Relaxed structures: P63/mmc AuSn(10-10) on Fm-3m NaCl(100)

4 cells of AuSn(10-10) on 6 of NaCl(100), with [0001] along [001]; the film is strained by −0.6% and −3.9% in the plane and +3.4% along its normal. The learned potential PET-MAD placed the film on the substrate, for up to three pairs of terminations. DFT then relaxed up to 6 Å on each side of the interface, with the rest of the substrate held and the rest of the film rigid, and the same atoms of each slab alone.

The interface (32 Au, 42 Cl, 42 Na and 32 Sn atoms), relaxed in r2SCAN+rVV10:
148
Lattice="3.9255 3.9255 0 -11.7764 11.7764 0 0 0 48" pbc="T T F"
Cl -1.96 1.96 7.158
Cl -5.885 5.886 7.158
Cl -1.96 5.886 7.158
Cl -9.811 9.811 7.158
Cl -5.885 9.811 7.158
Cl -9.811 13.737 7.158
Na -3.922 3.925 7.264
Na 0.003 3.925 7.264
Na -7.848 7.85 7.264
Na -3.922 7.85 7.264
Na -11.773 11.775 7.264
Na -7.848 11.775 7.264
Na -1.952 1.968 9.971
Cl -3.923 3.925 10.003
Cl 0.003 3.925 10.003
Na -5.877 5.893 9.971
Na -1.952 5.893 9.971
Cl -7.848 7.85 10.003
Cl -3.923 7.85 10.003
Na -9.803 9.819 9.971
Na -5.877 9.819 9.971
Cl -11.774 11.776 10.003
Cl -7.848 11.776 10.003
Na -9.803 13.744 9.971
Na 0 0 12.77
Cl -1.963 1.963 12.77
Cl 1.963 1.963 12.77
Na -3.925 3.925 12.77
Na 0 3.926 12.77
Cl -5.888 5.888 12.77
Cl -1.963 5.888 12.77
Na -7.851 7.851 12.77
Na -3.925 7.851 12.77
Cl -9.814 9.814 12.77
Cl -5.888 9.814 12.77
Na -7.851 11.776 12.77
Cl 0 0 15.545
Na -1.963 1.963 15.545
Na 1.963 1.963 15.545
Cl -3.925 3.925 15.545
Cl 0 3.926 15.545
Na -5.888 5.888 15.545
Na -1.963 5.888 15.545
Cl -7.851 7.851 15.545
Cl -3.925 7.851 15.545
Na -9.814 9.814 15.545
Na -5.888 9.814 15.545
Cl -7.851 11.776 15.545
Na 0 0 18.321
Cl -1.963 1.963 18.321
Cl 1.963 1.963 18.321
Na -3.925 3.925 18.321
Na 0 3.926 18.321
Cl -5.888 5.888 18.321
Cl -1.963 5.888 18.321
Na -7.851 7.851 18.321
Na -3.925 7.851 18.321
Cl -9.814 9.814 18.321
Cl -5.888 9.814 18.321
Na -7.851 11.776 18.321
Na 1.95 1.959 21.121
Cl -0.002 3.924 21.12
Na -1.969 5.88 21.101
Na 1.965 5.884 21.096
Cl -3.928 7.849 21.117
Cl -0.007 7.846 21.064
Na -5.893 9.802 21.124
Na -1.968 9.816 21.092
Cl -7.855 11.773 21.103
Cl -3.936 11.771 21.097
Na -5.89 13.736 21.067
Cl -7.856 15.691 21.093
Na 3.891 3.893 23.823
Na -0.033 7.817 23.753
Na -3.958 11.743 23.835
Cl -5.908 13.721 23.847
Na -0.005 3.935 23.919
Cl -1.976 5.877 23.894
Cl 1.949 5.888 23.881
Na -3.915 7.845 23.908
Cl -5.915 9.793 23.932
Cl -1.964 9.797 23.875
Na -7.852 11.777 23.854
Cl -9.832 13.713 23.927
Sn -0.275 1.589 26.919
Sn -3.191 4.54 26.929
Sn -6.146 7.456 26.919
Sn -9.113 10.399 26.94
Au -0.729 4.035 28.103
Au -3.701 7.004 28.113
Au -4.685 11.852 28.101
Au -7.658 14.829 28.114
Au 1.187 5.997 28.212
Au -1.734 8.916 28.202
Au -6.647 9.933 28.212
Au -9.573 12.862 28.203
Sn 1.693 3.537 29.43
Sn -1.282 6.451 29.419
Sn -4.19 9.432 29.43
Sn -7.105 12.404 29.429
Sn -1.711 3.074 30.627
Sn -4.663 6.014 30.627
Sn -7.657 8.903 30.622
Sn -10.599 11.857 30.623
Au 0.729 2.542 31.947
Au 2.655 4.531 31.944
Au -0.266 7.461 31.933
Au -5.191 8.46 31.945
Au -3.202 10.386 31.946
Au -8.122 11.382 31.934
Au -2.227 5.508 31.951
Au -6.168 13.343 31.952
Sn 0.22 5.008 33.281
Sn -2.724 7.952 33.281
Sn -5.669 10.896 33.281
Sn -8.613 13.84 33.281
Sn -0.27 1.571 34.423
Sn -3.214 4.516 34.423
Sn -6.158 7.46 34.423
Sn -9.102 10.404 34.423
Au -0.761 4.027 35.792
Au 1.202 5.991 35.792
Au -3.705 6.971 35.792
Au -1.742 8.935 35.792
Au -6.649 9.915 35.792
Au -4.686 11.879 35.792
Au -9.593 12.859 35.792
Au -7.63 14.823 35.792
Sn 1.695 3.535 37.095
Sn -1.249 6.479 37.095
Sn -4.194 9.423 37.095
Sn -7.138 12.367 37.095
Sn -1.737 3.037 38.318
Sn -4.681 5.981 38.318
Sn -7.625 8.925 38.318
Sn -10.569 11.87 38.318
Au 0.709 2.54 39.58
Au 2.688 4.518 39.589
Au -2.235 5.484 39.58
Au -0.256 7.462 39.589
Au -5.179 8.428 39.58
Au -3.2 10.406 39.589
Au -8.123 11.372 39.58
Au -6.144 13.35 39.589
Sn 0.221 4.995 40.867
Sn -2.723 7.939 40.867
Sn -5.667 10.883 40.867
Sn -8.611 13.827 40.867

The strained slab of P63/mmc AuSn(10-10) alone (32 Au and 32 Sn atoms), relaxed in r2SCAN+rVV10:
64
Lattice="3.9255 3.9255 0 -11.7764 11.7764 0 0 0 28" pbc="T T F"
Sn -0.29 1.554 6.996
Sn -3.235 4.497 6.995
Sn -6.176 7.442 6.996
Sn -9.12 10.386 6.997
Au -0.768 4.019 8.276
Au 1.179 5.967 8.282
Au -3.711 6.958 8.274
Au -1.768 8.911 8.279
Au -6.656 9.905 8.274
Au -4.708 11.854 8.282
Au -9.602 12.851 8.277
Au -7.652 14.798 8.278
Sn 1.68 3.522 9.535
Sn -1.264 6.468 9.534
Sn -4.213 9.405 9.535
Sn -7.155 12.352 9.535
Sn -1.765 3.041 10.763
Sn -4.71 5.984 10.761
Sn -7.652 8.929 10.764
Sn -10.598 11.871 10.762
Au 0.692 2.554 12.066
Au 2.645 4.509 12.067
Au -2.253 5.501 12.065
Au -0.299 7.453 12.068
Au -5.197 8.444 12.071
Au -3.244 10.395 12.063
Au -8.142 11.388 12.069
Au -6.187 13.34 12.066
Sn 0.197 5.004 13.419
Sn -2.747 7.948 13.419
Sn -5.691 10.892 13.419
Sn -8.635 13.836 13.419
Sn -0.292 1.567 14.561
Sn -3.236 4.511 14.561
Sn -6.18 7.456 14.561
Sn -9.124 10.4 14.561
Au -0.783 4.023 15.93
Au 1.18 5.987 15.93
Au -3.727 6.967 15.93
Au -1.764 8.931 15.93
Au -6.671 9.911 15.93
Au -4.708 11.875 15.93
Au -9.615 12.855 15.93
Au -7.652 14.819 15.93
Sn 1.672 3.531 17.233
Sn -1.272 6.475 17.233
Sn -4.216 9.419 17.233
Sn -7.16 12.363 17.233
Sn -1.759 3.033 18.457
Sn -4.703 5.977 18.457
Sn -7.647 8.921 18.457
Sn -10.591 11.866 18.457
Au 0.687 2.536 19.718
Au 2.666 4.514 19.727
Au -2.257 5.48 19.718
Au -0.278 7.458 19.727
Au -5.202 8.424 19.718
Au -3.222 10.402 19.727
Au -8.146 11.368 19.718
Au -6.166 13.346 19.727
Sn 0.199 4.991 21.005
Sn -2.745 7.935 21.005
Sn -5.689 10.879 21.005
Sn -8.633 13.823 21.005
